Relaxed structures: P4/nmm Ba2OTe(001) on P3221 SiO2(01-11)

4 cells of Ba2OTe(001) on 3 of SiO2(01-11), with [010] along [10-1-1]; the film is strained by +2.5% and −4.1% in the plane and +0.4% along its normal. The learned potential PET-MAD placed the film on the substrate, for up to three pairs of terminations. DFT then relaxed up to 6 Å on each side of the interface, with the rest of the substrate held and the rest of the film rigid, and the same atoms of each slab alone.

The interface (32 Ba, 124 O, 54 Si and 16 Te atoms), relaxed in r2SCAN+rVV10:
226
Lattice="7.311 6.8404 0 -7.311 6.8404 0 0 0 51.2" pbc="T T F"
O -1.329 5.478 6.888
O 3.545 5.478 6.888
O 1.108 12.318 6.888
O -3.066 3.472 7.686
O 1.808 3.472 7.686
O -0.629 10.313 7.686
Si -2.143 4.816 8.002
Si 2.731 4.816 8.002
Si 0.294 11.656 8.002
O -0.113 1.616 8.152
O -2.55 8.456 8.152
O 2.324 8.456 8.152
Si 1.31 2.265 8.572
Si -1.127 9.106 8.572
Si 3.747 9.106 8.572
O -5.008 7.83 8.7
O -0.134 7.83 8.7
O 4.74 7.83 8.7
O -3.228 5.864 8.791
O 1.646 5.864 8.791
O -0.791 12.705 8.791
Si -3.504 7.403 8.857
Si 1.37 7.403 8.857
Si 6.244 7.403 8.857
O -1.294 4.306 9.36
O 3.58 4.306 9.36
O 1.143 11.146 9.36
O 1.1 2.708 10.133
O -1.337 9.549 10.133
O 3.537 9.549 10.133
O -0.722 0.84 10.803
O -3.159 7.68 10.803
O 1.715 7.68 10.803
Si -1.28 4.703 10.891
Si 3.594 4.703 10.891
Si 1.157 11.543 10.891
O -5.162 5.973 11.175
O -0.288 5.973 11.175
O 4.586 5.973 11.175
Si 0.173 2.236 11.325
Si -2.264 9.077 11.325
Si 2.61 9.077 11.325
O -2.695 5.136 11.526
O 2.179 5.136 11.526
O -0.258 11.976 11.526
Si -3.714 6.329 11.745
Si 1.16 6.329 11.745
Si 6.034 6.329 11.745
O -0.857 3.386 11.754
O -3.294 10.226 11.754
O 1.58 10.226 11.754
O 1.107 1.922 12.58
O -1.33 8.762 12.58
O 3.544 8.762 12.58
O -3.767 6.646 13.321
O 1.107 6.646 13.321
O 5.981 6.646 13.321
Si 1.132 2.183 14.176
Si -1.305 9.024 14.176
Si 3.569 9.024 14.176
O -0.762 5.115 14.324
O 4.112 5.115 14.324
O 1.675 11.955 14.324
O -2.782 3.445 14.496
O 2.092 3.444 14.496
O -0.345 10.285 14.496
Si -4.701 6.402 14.611
Si 0.173 6.402 14.611
Si 5.047 6.402 14.611
O -0.345 2.519 14.726
O -2.782 9.36 14.726
O 2.092 9.36 14.726
O -5.636 7.689 14.899
O -0.762 7.689 14.899
O 4.112 7.689 14.899
Si -1.305 3.78 15.047
Si 3.569 3.78 15.047
Si 1.132 10.621 15.047
O -3.767 6.158 15.902
O 1.107 6.158 15.902
O 5.981 6.158 15.902
O -1.33 4.042 16.642
O 3.544 4.042 16.642
O 1.107 10.882 16.642
Si -3.742 6.419 17.497
Si 1.132 6.419 17.497
Si 6.006 6.419 17.497
O 1.675 2.51 17.646
O -0.762 9.351 17.646
O 4.112 9.351 17.646
O -0.345 0.84 17.818
O -2.782 7.68 17.818
O 2.092 7.68 17.818
Si -2.264 3.797 17.933
Si 2.61 3.797 17.933
Si 0.173 10.638 17.933
O -5.219 6.755 18.048
O -0.345 6.755 18.048
O 4.529 6.755 18.048
O -3.199 5.085 18.22
O 1.675 5.085 18.22
O -0.762 11.925 18.22
Si 1.132 1.176 18.368
Si -1.305 8.016 18.368
Si 3.569 8.016 18.368
O -1.33 3.553 19.223
O 3.544 3.553 19.223
O 1.107 10.393 19.223
O 1.107 1.437 19.964
O -1.33 8.277 19.964
O 3.544 8.277 19.964
Si -1.323 3.808 20.816
Si 3.63 3.843 20.813
O -3.303 6.782 20.832
Si 1.143 10.687 20.805
O 1.601 6.784 20.882
O -0.317 5.037 21.06
O -5.187 5.053 21.1
O 4.634 5.091 21.056
O 6.752 6.708 21.083
Si 2.67 7.91 21.243
Si -2.314 8.002 21.218
Si 0.237 1.264 21.32
O -2.784 4.202 21.364
O 2.166 4.223 21.359
O -0.314 10.927 21.396
O -0.861 2.437 21.498
O -3.137 9.352 21.55
Si 1.12 5.417 21.654
Si -3.73 5.475 21.682
Si -1.241 12.243 21.729
O 1.706 9.304 21.766
O 3.666 7.541 22.423
O -1.463 7.517 22.493
O 1.18 1.368 22.62
O -3.785 5.803 23.248
O 1.054 5.761 23.199
O 6.016 5.63 23.295
Si 1.319 9.5 23.576
O 1.628 11.017 23.8
O -0.202 9.199 23.898
Si -1.202 7.911 24.043
Si 3.761 7.92 24.01
O 4.687 9.217 24.127
Si 1.198 1.327 24.264
O -0.912 4.291 24.254
O 2.233 8.421 24.316
O 4.242 4.084 24.402
Si -4.812 5.425 24.489
Si 0.302 5.365 24.613
O -5.88 6.631 24.608
Si 5.262 5.339 24.707
O -2.536 8.354 24.81
O -0.202 1.825 24.9
O 2.357 2.28 24.881
O -0.566 6.742 24.92
O 4.245 6.673 24.88
Si -1.384 2.944 25.017
Si -3.465 9.624 25.272
O 1.284 4.84 25.678
O -4.19 5.021 25.855
O -1.12 12.01 25.944
Te -2.189 3.108 27.398
Ba 0.988 10.573 27.436
Ba -2.645 6.539 27.512
Te -2.845 9.921 27.716
Ba 1.139 3.497 27.776
Ba 4.82 6.62 27.752
Te 1.138 7.044 28.27
Te -6.204 6.955 28.368
O -2.57 6.729 30.017
O 1.052 10.371 30
O 4.76 6.836 30.191
O 1.108 3.499 30.278
Ba -0.708 8.562 30.891
Ba -4.448 5.192 31.045
Ba -4.382 8.554 31.015
Ba 2.868 8.587 30.982
Ba -0.71 1.744 31.068
Ba -0.715 5.205 31.088
Ba 2.885 5.2 31.136
Ba -0.689 12.029 31.119
O -2.566 3.492 31.942
O -6.221 6.912 31.942
O 1.09 6.912 31.942
O -2.566 10.332 31.942
Te 1.092 3.493 34.036
Te -2.563 6.913 34.036
Te 4.747 6.913 34.036
Te 1.092 10.333 34.036
Ba -2.566 3.492 34.389
Ba -6.222 6.912 34.389
Ba 1.089 6.912 34.389
Ba -2.566 10.333 34.389
Ba 1.087 3.492 37.712
Ba -2.568 6.912 37.712
Ba 4.743 6.912 37.712
Ba 1.087 10.333 37.712
Te -2.568 3.492 38.066
Te -6.223 6.912 38.066
Te 1.088 6.912 38.066
Te -2.568 10.333 38.066
O 1.09 3.492 40.159
O -2.565 6.912 40.159
O 4.746 6.912 40.159
O 1.09 10.332 40.159
Ba -0.745 1.78 41.046
Ba -4.401 5.2 41.046
Ba -0.742 5.201 41.041
Ba 2.91 5.2 41.046
Ba -4.398 8.621 41.041
Ba -0.745 8.62 41.046
Ba 2.913 8.621 41.041
Ba -0.742 12.041 41.041
O -2.56 3.495 41.954
O -6.215 6.916 41.954
O 1.096 6.916 41.954
O -2.56 10.336 41.954
Te 1.099 3.497 44.011
Te -2.556 6.917 44.011
Te 4.755 6.917 44.011
Te 1.1 10.337 44.011
Ba -2.562 3.497 44.342
Ba -6.217 6.917 44.342
Ba 1.094 6.917 44.342
Ba -2.562 10.337 44.342

The strained slab of P4/nmm Ba2OTe(001) alone (32 Ba, 16 O and 16 Te atoms), relaxed in r2SCAN+rVV10:
64
Lattice="7.311 6.8404 0 -7.311 6.8404 0 0 0 30.24" pbc="T T F"
Ba 1.087 3.481 6.829
Ba -2.568 6.901 6.829
Ba 4.743 6.901 6.829
Ba 1.087 10.322 6.829
Te -2.565 3.481 7.158
Te -6.221 6.901 7.158
Te 1.09 6.901 7.158
Te -2.565 10.322 7.158
O 1.089 3.482 9.219
O -2.567 6.902 9.219
O 4.744 6.902 9.219
O 1.089 10.322 9.219
Ba -0.74 1.77 10.129
Ba -4.396 5.191 10.129
Ba -0.741 5.19 10.129
Ba 2.915 5.191 10.129
Ba -4.396 8.61 10.129
Ba -0.74 8.611 10.129
Ba 2.915 8.61 10.129
Ba -0.741 12.031 10.129
O -2.569 3.481 11.012
O -6.225 6.901 11.012
O 1.086 6.901 11.012
O -2.569 10.321 11.012
Te 1.089 3.482 13.105
Te -2.567 6.902 13.105
Te 4.744 6.902 13.105
Te 1.089 10.322 13.105
Ba -2.57 3.481 13.459
Ba -6.225 6.902 13.459
Ba 1.086 6.902 13.459
Ba -2.57 10.322 13.459
Ba 1.084 3.481 16.782
Ba -2.572 6.902 16.782
Ba 4.74 6.902 16.782
Ba 1.084 10.322 16.782
Te -2.571 3.481 17.135
Te -6.226 6.902 17.135
Te 1.085 6.902 17.135
Te -2.571 10.322 17.135
O 1.087 3.481 19.228
O -2.569 6.901 19.228
O 4.742 6.901 19.228
O 1.087 10.322 19.228
Ba -0.749 1.769 20.115
Ba -4.404 5.189 20.115
Ba -0.746 5.19 20.11
Ba 2.907 5.189 20.115
Ba -4.401 8.61 20.11
Ba -0.749 8.61 20.115
Ba 2.91 8.61 20.11
Ba -0.746 12.03 20.11
O -2.563 3.485 21.023
O -6.219 6.905 21.023
O 1.093 6.905 21.023
O -2.563 10.325 21.023
Te 1.096 3.486 23.08
Te -2.559 6.906 23.08
Te 4.752 6.906 23.08
Te 1.096 10.326 23.08
Ba -2.565 3.486 23.411
Ba -6.221 6.906 23.411
Ba 1.09 6.906 23.411
Ba -2.565 10.326 23.411
